Relaxed point defects in Bi3NbO7 (C2221)

Each is one defect in a periodic cell, named by the atoms that it adds and removes. Nearby atoms may have rearranged, and its site needn't be the most stable one. Unless it was free, the lattice is the bulk crystal's, which may come from another functional.

One Nb vacancy (Bi18Nb5O42, net moment 1 μB), relaxed in r2SCAN:
65
Lattice="3.9405 -5.4571 -7.6116 3.9405 5.4571 -7.6116 0 0 22.8347" pbc="T T T"
Bi 7.37 -0.09 -11.568
Bi 5.857 -2.726 -9.391
O 5.457 1.243 -8.063
Nb 4.047 -0.031 -7.548
O 5.427 -1.366 -7.301
Bi 5.846 2.738 -5.813
O 3.983 0.574 -5.723
O 3.893 -4.247 -5.587
O 3.822 3.746 -5.607
O 5.667 -1.145 -4.374
O 2.678 -1.407 -4.321
Nb 3.981 -0.148 -3.768
Bi 7.446 0.025 -3.764
O 5.608 1.218 -3.419
O 2.812 1.224 -3.195
O 4.256 -1.166 -2.135
O 4.009 -3.88 -1.861
Bi 2.041 -2.648 -1.885
Bi 5.701 -2.677 -1.699
O 4.071 3.799 -1.561
O 2.035 1.357 -0.172
O 5.746 1.527 -0.21
Bi 7.348 0.012 -0.058
Bi 0.339 0.015 -0.025
O 1.974 -1.463 0.101
O 5.741 -1.598 0.183
Bi 5.748 2.647 1.71
O 4.02 3.802 1.691
Bi 2.135 2.555 1.864
O 3.99 -3.656 1.973
O 4.243 1.192 2.161
O 2.641 -1.077 3.127
O 5.514 -1.186 3.395
Nb 3.894 0.166 3.825
Bi 7.427 -0.044 3.884
O 2.641 1.569 4.342
O 5.607 1.17 4.359
O 3.389 4.053 5.635
O 3.979 -4.168 5.723
Bi 2.126 -2.627 5.689
O 3.891 -0.561 5.675
Bi 5.848 -2.772 5.756
O 5.194 1.417 7.22
O 2.299 1.215 7.264
Bi 0.295 -0.091 7.54
Nb 4.017 0 7.599
O 2.314 -1.273 7.895
O 5.191 -1.463 7.988
Bi 5.813 2.696 9.431
O 3.517 -3.91 9.519
O 3.835 0.579 9.456
Bi 2.078 2.636 9.61
O 3.92 3.826 9.705
O 2.558 -1.516 10.944
O 5.445 -1.315 10.934
Nb 3.881 -0.09 11.391
O 5.506 1.14 11.648
O 2.664 1.411 11.723
O 3.865 -0.611 13.241
O 3.829 4.006 13.201
Bi 2.101 -2.605 13.304
O 3.865 -3.783 13.357
O 2.661 1.475 14.947
O 2.6 -1.403 15.488
Bi 2.039 2.526 17.066

One O vacancy (Bi18Nb6O41, charge +2), loosely relaxed in r2SCAN:
65
Lattice="3.9405 -5.4571 -7.6116 3.9405 5.4571 -7.6116 7.8811 0 7.6116" pbc="T T T"
Bi 7.453 -0.053 -11.364
Nb 11.797 0.001 -11.435
O 7.856 -1.405 -9.783
Bi 6.049 2.799 -9.575
Bi 5.783 -2.656 -9.46
O 11.82 -0.607 -9.518
O 7.883 1.471 -9.486
O 5.248 1.4 -8.009
O 6.287 -4.195 -7.931
O 10.161 1.278 -7.86
Nb 3.993 -0.006 -7.609
Nb 11.849 0.001 -7.6
Bi 8.249 0.065 -7.631
O 6.257 4.19 -7.362
O 10.191 -1.24 -7.32
O 5.156 -1.476 -7.177
Bi 9.771 -2.842 -5.788
O 7.888 1.393 -5.821
Bi 5.791 2.636 -5.792
O 7.777 -1.686 -5.673
O 3.938 0.652 -5.711
O 11.854 0.675 -5.705
O 3.936 3.939 -5.715
Bi 6.033 -2.818 -5.577
Bi 9.932 2.61 -5.637
O 2.719 -1.472 -4.245
O 10.515 -1.391 -4.237
O 6.638 4.017 -4.22
O 5.592 -1.269 -4.064
O 13.448 -1.265 -4.062
O 9.517 4.219 -4.105
Nb 3.888 -0.002 -3.811
Bi 7.502 0.004 -3.79
Nb 11.752 0.026 -3.795
O 9.54 -4.177 -3.56
O 5.576 1.264 -3.529
O 13.415 1.265 -3.495
O 6.656 -3.975 -3.414
O 2.63 1.397 -3.409
O 10.537 1.457 -3.389
Bi 9.932 -2.618 -1.987
Bi 6.033 2.839 -2.01
O 11.83 -3.974 -1.943
O 7.881 -1.418 -1.924
O 3.961 -0.642 -1.909
O 11.801 -0.637 -1.901
O 7.888 1.549 -1.907
Bi 5.834 -2.619 -1.827
Bi 9.732 2.836 -1.803
O 11.865 4.065 -1.663
O 9.104 -3.973 -0.4
O 5.222 1.461 -0.419
O 10.178 1.27 -0.271
Bi 0.432 -0.042 -0.07
Nb 4.015 0.024 -0.018
Bi 8.257 0.014 -0.021
O 10.165 -1.261 0.255
O 5.255 -1.391 0.42
O 9.129 4.018 0.405
Bi 9.724 -2.811 1.77
O 7.981 -1.684 1.88
O 3.906 0.673 1.891
O 7.871 1.385 1.977
Bi 9.972 2.638 1.975
Bi 7.514 0.06 3.813

One O vacancy (Bi18Nb6O41, charge +1, atomic moments summing to 0.6 μB), relaxed in r2SCAN:
65
Lattice="3.9405 -5.4571 -7.6116 3.9405 5.4571 -7.6116 7.8811 0 7.6116" pbc="T T T"
Bi 7.472 -0.039 -11.379
Nb 11.796 0.003 -11.429
O 7.873 -1.43 -9.734
Bi 6.035 2.815 -9.583
Bi 5.805 -2.64 -9.462
O 11.824 -0.593 -9.522
O 7.882 1.481 -9.482
O 5.238 1.429 -8.015
O 6.282 -4.194 -7.928
O 10.169 1.277 -7.872
Nb 4.004 0.002 -7.611
Nb 11.854 -0.002 -7.599
Bi 8.244 0.057 -7.616
O 6.288 4.185 -7.355
O 10.198 -1.241 -7.318
O 5.223 -1.426 -7.206
Bi 9.743 -2.83 -5.785
O 7.897 1.419 -5.807
Bi 5.801 2.645 -5.794
O 7.808 -1.641 -5.685
O 3.946 0.644 -5.714
O 11.843 0.657 -5.707
Bi 9.967 2.626 -5.651
O 3.948 3.956 -5.707
Bi 6.01 -2.825 -5.611
O 2.681 -1.435 -4.232
O 10.5 -1.39 -4.224
O 6.635 4.021 -4.219
O 5.573 -1.273 -4.08
O 13.434 -1.267 -4.083
O 9.52 4.212 -4.112
Nb 3.888 -0.002 -3.812
Bi 7.505 -0.005 -3.791
Nb 11.759 0.011 -3.8
O 9.536 -4.179 -3.553
O 5.575 1.266 -3.531
O 13.43 1.262 -3.504
O 6.644 -3.98 -3.438
O 2.645 1.419 -3.412
O 10.56 1.463 -3.396
Bi 9.943 -2.627 -1.975
Bi 6.033 2.828 -2.009
O 11.831 -3.971 -1.938
O 7.879 -1.44 -1.924
O 3.964 -0.635 -1.912
O 11.81 -0.634 -1.904
O 7.89 1.526 -1.937
Bi 5.824 -2.627 -1.84
Bi 9.742 2.823 -1.814
O 11.843 4.043 -1.737
O 9.117 -3.976 -0.385
O 5.223 1.461 -0.419
O 10.198 1.277 -0.272
Bi 0.422 -0.014 -0.079
Nb 4.017 0.014 -0.011
Bi 8.266 -0.017 0.006
O 10.199 -1.269 0.264
O 5.272 -1.398 0.398
O 9.143 4.022 0.401
Bi 9.759 -2.841 1.795
O 7.958 -1.601 1.841
O 3.933 0.653 1.887
O 7.893 1.409 1.957
Bi 9.98 2.638 1.967
Bi 7.52 0.044 3.793

One O vacancy (Bi18Nb6O41, charge +2), loosely relaxed in HSE06:
65
Lattice="3.9405 -5.4571 -7.6116 3.9405 5.4571 -7.6116 7.8811 0 7.6116" pbc="T T T"
Bi 7.434 -0.075 -11.383
O 7.836 -1.453 -9.875
Bi 6.035 2.767 -9.564
Bi 5.795 -2.687 -9.472
O 11.823 -0.567 -9.517
O 7.888 1.485 -9.453
O 5.247 1.399 -7.979
O 10.178 1.276 -7.875
Nb 4.014 -0.017 -7.608
Nb 11.868 -0.012 -7.595
Bi 8.275 0.109 -7.616
O 10.242 -1.222 -7.27
O 6.259 4.193 -7.326
O 5.165 -1.461 -7.177
O 7.908 1.425 -5.929
Bi 9.772 -2.805 -5.776
Bi 5.794 2.652 -5.789
O 3.938 0.621 -5.706
O 11.861 0.633 -5.696
Bi 9.923 2.644 -5.658
O 3.932 3.915 -5.714
Bi 6.053 -2.79 -5.554
O 7.792 -1.685 -5.615
O 2.728 -1.47 -4.236
O 10.522 -1.403 -4.196
O 6.618 4.023 -4.19
O 5.594 -1.263 -4.058
O 13.442 -1.261 -4.097
O 9.477 4.235 -4.149
Nb 3.871 -0.01 -3.809
Nb 11.742 0.033 -3.791
Nb 7.839 5.447 -3.83
Bi 7.486 -0.009 -3.738
O 9.527 -4.179 -3.548
O 5.575 1.247 -3.489
O 6.658 -3.966 -3.44
O 13.398 1.232 -3.443
O 2.627 1.388 -3.43
O 10.533 1.446 -3.403
O 11.818 -3.958 -1.975
Bi 9.941 -2.64 -1.988
Bi 6.013 2.825 -2.014
O 7.873 -1.353 -1.947
O 3.956 -0.625 -1.91
O 11.804 -0.616 -1.891
O 7.884 1.577 -1.895
Bi 5.824 -2.64 -1.829
Bi 9.742 2.818 -1.8
O 11.88 4.028 -1.601
O 9.096 -3.955 -0.368
O 2.353 1.227 -0.371
O 5.211 1.463 -0.399
O 10.177 1.261 -0.289
Bi 0.451 -0.067 -0.075
Nb 4.022 0.03 -0.023
Bi 8.28 0.016 -0.031
O 10.174 -1.254 0.264
O 5.258 -1.388 0.386
O 9.165 4.033 0.377
Bi 9.714 -2.788 1.753
O 7.975 -1.683 1.834
O 3.892 0.633 1.886
O 7.839 1.362 2.024
Bi 9.981 2.661 1.97
Bi 7.482 0.094 3.788

One O vacancy (Bi18Nb6O41, charge +1, atomic moments summing to 0.6 μB), loosely relaxed in HSE06:
65
Lattice="3.9405 -5.4571 -7.6116 3.9405 5.4571 -7.6116 7.8811 0 7.6116" pbc="T T T"
Bi 7.457 -0.05 -11.381
Nb 11.781 -0.004 -11.429
O 7.839 -1.456 -9.838
Bi 6.035 2.784 -9.576
Bi 5.806 -2.66 -9.479
O 11.824 -0.582 -9.52
O 7.88 1.487 -9.461
O 5.225 1.436 -7.993
O 10.189 1.276 -7.884
Nb 4.012 0.007 -7.614
Nb 11.872 -0.012 -7.597
Bi 8.277 0.095 -7.588
O 10.227 -1.233 -7.282
O 6.282 4.196 -7.34
O 5.228 -1.406 -7.214
O 7.935 1.423 -5.889
Bi 9.733 -2.79 -5.777
Bi 5.805 2.674 -5.794
O 3.945 0.614 -5.71
O 11.842 0.605 -5.702
Bi 9.979 2.667 -5.669
O 3.947 3.913 -5.698
Bi 5.989 -2.787 -5.617
O 7.805 -1.631 -5.649
O 2.695 -1.434 -4.215
O 10.509 -1.401 -4.19
O 6.628 4.021 -4.201
O 5.573 -1.27 -4.077
O 13.433 -1.263 -4.101
O 9.5 4.218 -4.134
Nb 3.88 0.002 -3.807
Bi 7.489 -0.022 -3.756
Nb 11.751 0.015 -3.798
O 9.522 -4.183 -3.537
O 13.415 1.24 -3.463
O 5.574 1.252 -3.506
O 6.634 -4 -3.445
O 2.648 1.416 -3.43
O 10.559 1.452 -3.406
O 11.831 -3.969 -1.957
Bi 9.939 -2.643 -1.969
O 7.876 -1.423 -1.96
Bi 6.025 2.81 -2.008
O 3.963 -0.611 -1.912
O 11.807 -0.612 -1.896
O 7.884 1.566 -1.943
Bi 5.825 -2.648 -1.849
Bi 9.742 2.799 -1.815
O 11.869 4.048 -1.672
O 9.117 -3.985 -0.372
O 2.35 1.25 -0.353
O 5.209 1.464 -0.4
O 10.196 1.271 -0.277
Bi 0.43 -0.008 -0.101
Nb 4.021 0.018 -0.011
Bi 8.284 -0.027 0.04
O 10.204 -1.263 0.28
O 5.268 -1.393 0.374
O 9.162 4.029 0.384
Bi 9.798 -2.818 1.799
O 7.962 -1.578 1.797
O 3.929 0.61 1.889
O 7.865 1.373 1.982
Bi 9.984 2.662 1.962
Bi 7.484 0.068 3.772

One O vacancy (Bi18Nb6O41), loosely relaxed in HSE06:
65
Lattice="3.9405 -5.4571 -7.6116 3.9405 5.4571 -7.6116 7.8811 0 7.6116" pbc="T T T"
Bi 7.45 -0.081 -11.369
O 7.811 -1.523 -9.824
Bi 5.918 2.833 -9.583
Bi 5.769 -2.706 -9.47
O 11.84 -0.569 -9.476
O 7.845 1.457 -9.426
O 5.117 1.525 -7.954
O 6.291 -4.156 -7.871
O 10.192 1.28 -7.898
Nb 4.014 -0.008 -7.617
Nb 11.893 -0.022 -7.604
Bi 8.277 0.142 -7.637
Bi 4.309 -5.242 -7.486
O 5.325 -1.351 -7.227
O 13.241 -1.303 -7.199
O 10.294 -1.236 -7.239
O 6.442 4.235 -7.15
O 7.959 1.586 -6.048
Bi 9.781 -2.823 -5.802
Bi 5.848 2.702 -5.754
Bi 6.071 -2.777 -5.681
O 3.919 0.585 -5.678
O 11.818 0.645 -5.672
Bi 9.964 2.646 -5.706
O 7.874 -1.587 -5.613
O 3.997 3.958 -5.553
O 10.639 -1.507 -4.171
O 2.756 -1.517 -4.142
O 5.561 -1.265 -4.085
O 13.428 -1.252 -4.108
O 6.706 3.958 -4.141
O 9.498 4.205 -4.13
Nb 7.822 -5.42 -3.808
Nb 3.873 0.014 -3.809
Nb 11.731 0.014 -3.808
Bi 7.48 -0.102 -3.749
O 9.435 -4.21 -3.438
O 6.486 -4.093 -3.429
O 5.497 1.245 -3.435
O 13.36 1.25 -3.415
O 2.552 1.347 -3.419
O 10.338 1.286 -3.435
O 11.766 3.681 -2.458
O 7.836 -1.568 -2.222
Bi 9.933 -2.684 -1.97
Bi 5.99 2.78 -1.964
Bi 5.774 -2.67 -1.889
O 3.959 -0.575 -1.858
O 11.831 -0.59 -1.876
Bi 9.732 2.75 -1.903
O 11.764 -4.015 -1.817
O 7.816 1.46 -1.847
O 9.046 -3.9 -0.322
O 10.2 1.258 -0.307
O 5.151 1.547 -0.32
Nb 4.028 -0.028 0.012
Bi 8.291 0.088 0.028
O 5.414 -1.302 0.384
O 10.284 -1.261 0.355
O 7.934 1.528 1.589
Bi 9.757 -2.789 1.819
O 3.942 0.651 1.946
Bi 10 2.7 1.938
O 8.001 -1.512 1.965
Bi 7.489 -0.142 3.811

One interstitial K atom (Bi18KNb6O42, charge +1), loosely relaxed in r2SCAN:
67
Lattice="3.9405 -5.4571 -7.6116 3.9405 5.4571 -7.6116 7.8811 0 7.6116" pbc="T T T"
Bi 7.727 0.054 -11.499
Nb 11.647 -0.034 -11.386
Bi 6.023 2.777 -9.559
O 11.755 -0.69 -9.484
Bi 5.849 -2.535 -9.425
O 7.926 1.6 -9.428
O 7.992 -1.515 -9.324
O 5.358 1.336 -7.98
O 6.217 -4.239 -7.911
O 10.203 1.261 -7.882
Nb 4.056 -0.027 -7.643
Bi 8.205 0.031 -7.64
Nb 11.884 0.01 -7.632
O 6.101 4.113 -7.398
O 5.247 -1.543 -7.267
O 10.188 -1.201 -7.301
Bi 6.048 -2.931 -5.669
O 7.87 -1.354 -5.659
O 3.962 0.543 -5.732
O 11.892 0.576 -5.721
Bi 5.725 2.693 -5.705
O 3.932 4.125 -5.706
O 4.096 -3.965 -5.56
Bi 9.761 -2.468 -5.61
O 7.731 1.474 -5.557
Bi 9.909 2.466 -5.594
O 2.402 -1.316 -4.224
O 5.41 -1.376 -4.144
O 13.5 -1.298 -4.081
O 10.363 -1.115 -4.101
O 9.171 3.939 -4.068
O 6.255 4.002 -3.994
Nb 3.932 -0.102 -3.867
Bi 7.419 0.047 -3.879
Nb 11.943 0.072 -3.781
O 13.599 1.243 -3.595
O 9.156 -4.138 -3.518
O 6.321 -4.149 -3.422
O 2.455 1.255 -3.405
O 5.368 1.258 -3.438
O 10.875 1.634 -3.4
Bi 9.953 -2.685 -2.052
O 8.091 1.497 -2.092
O 11.905 -3.908 -1.981
Bi 9.814 2.994 -2.008
O 8.071 -1.369 -1.868
O 3.85 -0.785 -1.95
O 11.982 -0.689 -1.939
Bi 5.997 2.812 -1.905
O 11.927 4.172 -1.864
Bi 5.783 -2.66 -1.774
O 10.373 1.231 -0.489
O 9.184 -4.033 -0.431
Bi 8.493 0.071 -0.356
O 5.17 1.246 -0.369
Nb 3.856 -0.098 -0.084
Bi 0.313 0.005 0.021
O 10.247 -1.286 0.177
O 5.005 -1.634 0.382
O 9.162 4.017 0.361
O 7.83 -1.771 1.713
Bi 9.684 -2.8 1.755
K 6.277 0.115 1.813
O 3.705 0.366 1.903
Bi 9.921 2.701 1.943
O 7.949 1.933 2.409
Bi 8.385 0.191 3.996

One interstitial K atom (Bi18KNb6O42, charge -1), loosely relaxed in r2SCAN:
67
Lattice="3.9405 -5.4571 -7.6116 3.9405 5.4571 -7.6116 7.8811 0 7.6116" pbc="T T T"
Bi 7.66 0.058 -11.398
O 8.229 1.729 -10.279
Bi 5.576 3.003 -10.307
Bi 5.824 -2.695 -9.482
O 11.85 -0.562 -9.484
O 8.002 -1.69 -9.237
O 5.098 1.405 -8.207
K 7.422 2.372 -7.97
O 10.242 1.288 -7.877
O 6.353 -3.964 -7.743
Nb 3.995 0.083 -7.59
Nb 11.866 0.055 -7.554
Bi 8.288 -0.413 -7.523
O 5.211 -1.401 -7.169
O 10.219 -1.29 -7.236
O 6.266 4.455 -7.157
O 7.865 -1.726 -5.897
O 3.864 3.849 -5.839
Bi 9.795 -2.989 -5.69
O 11.814 0.627 -5.653
O 4.08 0.768 -5.7
O 3.945 -4.198 -5.59
Bi 5.911 -2.769 -5.612
Bi 9.962 2.587 -5.603
O 7.875 1.398 -5.482
Bi 5.702 2.676 -5.51
O 3.152 -1.444 -4.446
O 13.039 -1.604 -4.134
O 10.227 -1.322 -4.095
O 9.496 4.169 -4.054
O 6.472 4.253 -4.127
O 5.834 -1.045 -3.925
Nb 7.934 -5.434 -3.755
Bi 7.949 -0.094 -3.835
Nb 11.769 -0.145 -3.759
Nb 4.039 0.071 -3.752
O 9.659 -4.228 -3.481
O 5.326 1.675 -3.55
O 6.998 -3.789 -3.359
O 13.532 0.888 -3.441
O 2.531 1.262 -3.412
O 10.644 1.454 -3.344
O 7.869 1.352 -2.168
O 11.952 -4.046 -1.963
Bi 6.025 -2.561 -1.932
Bi 10.061 -2.64 -1.867
O 11.749 -0.747 -1.865
Bi 6.136 2.814 -1.876
O 8.076 -1.547 -1.762
O 4.056 -0.427 -1.833
Bi 9.723 2.79 -1.825
O 11.642 3.966 -1.671
O 9.264 -4.088 -0.317
O 10.183 1.285 -0.264
O 5.431 1.449 -0.26
Bi 8.211 -0.098 -0.009
Bi 0.364 -0.086 0.121
Nb 3.985 0.115 0.078
O 10.14 -1.214 0.308
O 9.019 3.938 0.428
O 5.114 -1.357 0.582
O 7.802 -1.609 1.575
Bi 9.685 -2.792 1.867
Bi 9.884 2.525 1.931
O 4.046 0.786 1.982
O 7.887 1.321 2.039
Bi 7.587 0.01 3.885

One interstitial K atom (Bi18KNb6O42, atomic moments summing to 0.8 μB), loosely relaxed in r2SCAN:
67
Lattice="3.9405 -5.4571 -7.6116 3.9405 5.4571 -7.6116 7.8811 0 7.6116" pbc="T T T"
Bi 7.658 0.103 -11.39
O 8.016 1.763 -10.141
Bi 5.645 2.86 -10.059
Bi 5.825 -2.677 -9.499
O 11.904 -0.555 -9.514
O 8.064 -1.69 -9.287
O 5.155 1.411 -8.235
O 10.259 1.251 -7.969
O 6.379 -3.964 -7.808
K 7.544 2.365 -7.74
Bi 8.35 -0.438 -7.602
Nb 4.007 0.069 -7.628
Nb 11.881 0.06 -7.602
O 10.264 -1.319 -7.289
O 5.202 -1.41 -7.22
O 6.305 4.448 -7.16
O 7.881 -1.674 -5.921
O 3.863 3.883 -5.781
Bi 9.795 -2.966 -5.708
Bi 5.973 -2.802 -5.676
O 11.786 0.629 -5.703
O 4.045 0.708 -5.727
O 3.961 -4.1 -5.551
Bi 10.035 2.608 -5.538
Bi 5.663 2.667 -5.469
O 7.922 1.485 -5.304
O 2.82 -1.389 -4.344
O 12.939 -1.614 -4.18
O 10.112 -1.208 -4.115
O 6.503 4.218 -4.138
O 9.52 4.184 -4.066
O 5.66 -1.143 -4.015
Nb 7.929 -5.435 -3.791
Bi 7.845 -0.099 -3.847
Nb 11.722 -0.133 -3.816
Nb 3.956 0.03 -3.784
O 9.657 -4.223 -3.494
O 13.516 0.904 -3.545
O 5.348 1.587 -3.546
O 6.886 -3.847 -3.398
O 2.542 1.341 -3.449
O 10.716 1.573 -3.416
O 7.916 1.258 -2.079
Bi 5.975 -2.571 -1.959
O 11.956 -4.012 -1.925
Bi 10.05 -2.636 -1.881
O 11.727 -0.678 -1.908
O 4.013 -0.443 -1.861
Bi 6.18 2.766 -1.898
Bi 9.738 2.8 -1.813
O 8.026 -1.634 -1.669
O 11.651 3.966 -1.574
O 9.323 -4.073 -0.295
O 10.178 1.23 -0.279
O 5.441 1.473 -0.266
Bi 8.225 -0.137 0.006
Nb 4.024 0.112 0.044
Bi 0.399 -0.074 0.106
O 10.198 -1.298 0.277
O 9.04 3.945 0.395
O 5.244 -1.28 0.527
Bi 9.749 -2.847 1.804
O 7.915 -1.569 1.819
Bi 9.871 2.544 1.921
O 4.051 0.797 1.96
O 7.868 1.337 2.065
Bi 7.596 0.034 3.878

One interstitial Cu atom (Bi18CuNb6O42, charge +1), loosely relaxed in r2SCAN:
67
Lattice="3.9405 -5.4571 -7.6116 3.9405 5.4571 -7.6116 7.8811 0 7.6116" pbc="T T T"
Bi 7.532 -0.028 -11.387
Nb 11.772 -0.002 -11.41
O 7.874 -1.514 -9.666
Bi 6.048 2.801 -9.581
Bi 5.816 -2.649 -9.461
O 11.815 -0.612 -9.493
O 7.909 1.477 -9.544
O 5.356 1.429 -7.959
O 6.169 -4.202 -7.852
O 10.174 1.275 -7.825
Nb 4.116 -0.032 -7.569
Bi 8.197 0.01 -7.59
Nb 11.849 -0.004 -7.605
O 10.182 -1.257 -7.335
O 6.206 4.21 -7.309
O 13.106 -1.413 -7.184
O 5.464 -1.349 -7.214
O 3.993 -4.042 -5.81
Bi 9.72 -2.775 -5.783
O 7.86 1.407 -5.825
Bi 5.815 2.608 -5.785
O 3.967 0.647 -5.687
O 11.786 0.623 -5.679
O 3.863 3.813 -5.717
Bi 6.036 -2.856 -5.615
O 7.885 -1.493 -5.637
Bi 9.976 2.435 -5.554
O 10.653 -1.51 -4.182
O 2.682 -1.448 -4.2
O 6.603 4.027 -4.195
O 13.468 -1.282 -4.06
O 9.509 4.172 -4.068
O 5.548 -1.29 -4.048
Bi 7.469 -0.056 -3.818
Nb 3.89 0.002 -3.792
Nb 11.814 -0.02 -3.777
O 9.516 -4.226 -3.511
O 13.463 1.249 -3.512
O 5.53 1.263 -3.493
O 6.581 -4.038 -3.374
O 2.612 1.386 -3.388
O 10.496 1.382 -3.396
O 7.898 -1.525 -2.085
O 11.816 3.92 -2.057
Bi 9.988 -2.709 -1.999
Bi 5.972 2.839 -1.973
O 11.822 -4.014 -1.874
O 3.934 -0.647 -1.873
O 11.879 -0.603 -1.874
Bi 9.762 2.853 -1.852
Bi 5.823 -2.657 -1.815
O 7.891 1.47 -1.831
O 9.122 -4.006 -0.382
O 4.97 1.582 -0.44
Bi 8.512 0.012 -0.269
O 10.355 1.342 -0.289
Bi 0.317 0.019 0.039
Nb 3.88 0.041 -0.02
O 10.451 -1.337 0.334
O 5.141 -1.418 0.509
Cu 6.364 -0.184 1.207
O 7.647 1.21 1.549
Bi 9.773 -2.839 1.838
O 3.887 0.672 1.927
O 7.867 -1.651 1.996
Bi 9.959 2.639 1.961
Bi 7.567 -0.094 3.871

One interstitial Cu atom (Bi18CuNb6O42, charge +3), loosely relaxed in r2SCAN:
67
Lattice="3.9405 -5.4571 -7.6116 3.9405 5.4571 -7.6116 7.8811 0 7.6116" pbc="T T T"
Bi 7.537 -0.011 -11.418
Nb 11.752 -0.018 -11.412
O 7.865 -1.433 -9.655
O 7.924 1.548 -9.597
Bi 6.068 2.789 -9.625
Bi 5.82 -2.541 -9.532
O 11.743 -0.701 -9.463
O 6.235 -4.15 -7.889
O 5.456 1.396 -7.949
O 10.152 1.295 -7.829
Nb 4.154 0.01 -7.613
Nb 11.824 0.013 -7.616
Bi 8.17 0.051 -7.648
O 10.13 -1.224 -7.286
O 6.17 4.167 -7.311
O 5.42 -1.37 -7.209
O 13.095 -1.386 -7.197
O 3.722 -3.838 -5.889
O 7.86 1.503 -5.838
O 3.824 3.845 -5.799
Bi 9.664 -2.68 -5.742
O 7.78 -1.518 -5.701
O 11.773 0.605 -5.684
O 3.974 0.651 -5.696
Bi 5.774 2.598 -5.747
Bi 5.954 -2.804 -5.61
Bi 9.902 2.472 -5.601
O 2.595 -1.405 -4.209
O 10.618 -1.464 -4.136
O 5.497 -1.295 -4.042
O 13.497 -1.281 -4.048
O 6.528 3.942 -4.036
O 9.497 4.158 -4.041
Nb 3.846 0.027 -3.828
Bi 7.435 -0.031 -3.842
Nb 11.823 0.031 -3.798
O 9.507 -4.27 -3.46
O 5.512 1.245 -3.465
O 13.511 1.244 -3.548
O 2.62 1.434 -3.409
O 6.643 -4.021 -3.332
O 10.638 1.467 -3.35
O 7.935 -1.447 -2.109
Bi 9.979 -2.67 -2
O 7.951 1.572 -2.037
Bi 6.054 2.845 -2.002
O 11.809 4.124 -1.952
O 11.826 -3.996 -1.942
O 3.858 -0.646 -1.874
O 11.914 -0.613 -1.877
Bi 9.782 2.949 -1.887
Bi 5.849 -2.629 -1.821
O 9.123 -4.005 -0.371
Bi 8.646 0.072 -0.389
O 10.445 1.411 -0.305
Bi 0.261 0.036 -0.055
O 5.346 1.178 -0.143
Nb 3.721 -0.01 -0.043
O 10.412 -1.298 0.291
O 5.124 -1.435 0.521
Cu 6.345 -0.087 0.93
O 7.582 1.217 1.443
O 7.565 -1.356 1.526
Bi 9.74 -2.772 1.78
Bi 9.941 2.674 1.919
O 3.76 0.521 1.957
Bi 7.519 0.016 3.913

One interstitial Cu atom (Bi18CuNb6O42, charge -1), loosely relaxed in r2SCAN:
67
Lattice="3.9405 -5.4571 -7.6116 3.9405 5.4571 -7.6116 7.8811 0 7.6116" pbc="T T T"
Bi 7.556 0.035 -11.461
Nb 11.729 0.03 -11.429
O 11.819 -0.622 -9.566
O 7.894 1.544 -9.555
Bi 6.029 2.801 -9.585
Bi 5.79 -2.644 -9.504
O 7.763 -1.376 -9.412
O 5.702 1.248 -7.973
O 6.052 -4.235 -7.916
O 10.315 1.28 -7.87
Bi 7.654 -0.012 -7.684
Nb 4.065 -0.011 -7.621
Nb 11.855 -0.041 -7.641
O 10.438 -1.483 -7.393
O 6.051 4.201 -7.426
O 5.7 -1.26 -7.319
Bi 9.8 -2.797 -5.745
O 11.827 0.541 -5.74
O 4.04 0.605 -5.748
Bi 5.802 2.707 -5.735
O 3.952 3.991 -5.666
Bi 6.063 -2.818 -5.635
O 7.903 -1.453 -5.587
Bi 9.96 2.361 -5.617
O 4.006 -3.964 -5.535
O 7.823 1.446 -5.411
O 2.658 -1.394 -4.26
O 9.399 4.231 -4.306
O 10.453 -1.352 -4.158
O 13.46 -1.271 -4.16
O 6.463 4.122 -4.181
O 5.568 -1.259 -4.098
Nb 11.814 -0.054 -3.809
Nb 3.927 -0.007 -3.832
Bi 7.491 -0.007 -3.807
O 13.465 1.27 -3.575
O 9.455 -4.168 -3.512
O 5.578 1.252 -3.517
O 2.736 1.477 -3.47
O 10.581 1.452 -3.489
O 6.631 -3.929 -3.412
O 11.766 -3.947 -1.99
Bi 9.928 -2.628 -1.881
O 3.845 -0.685 -1.946
O 11.947 -0.653 -1.941
Bi 5.976 2.859 -1.891
Bi 9.807 2.859 -1.848
O 11.767 4.029 -1.83
Bi 5.801 -2.638 -1.706
O 7.796 1.565 -1.644
O 7.838 -1.503 -1.493
O 4.787 1.567 -0.581
O 10.8 1.475 -0.479
O 9.272 -4.114 -0.403
Nb 3.765 0.028 -0.085
Bi 0.17 -0.034 -0.043
Bi 8.07 0.06 0.057
O 10.746 -1.517 0.292
O 9.344 4.043 0.281
O 4.792 -1.641 0.415
Cu 5.969 -0.325 1.387
Bi 9.793 -2.851 1.839
O 7.89 -1.699 1.911
O 3.788 0.64 1.86
Bi 9.989 2.639 1.92
O 7.956 1.9 2.395
Bi 7.484 0.142 3.754
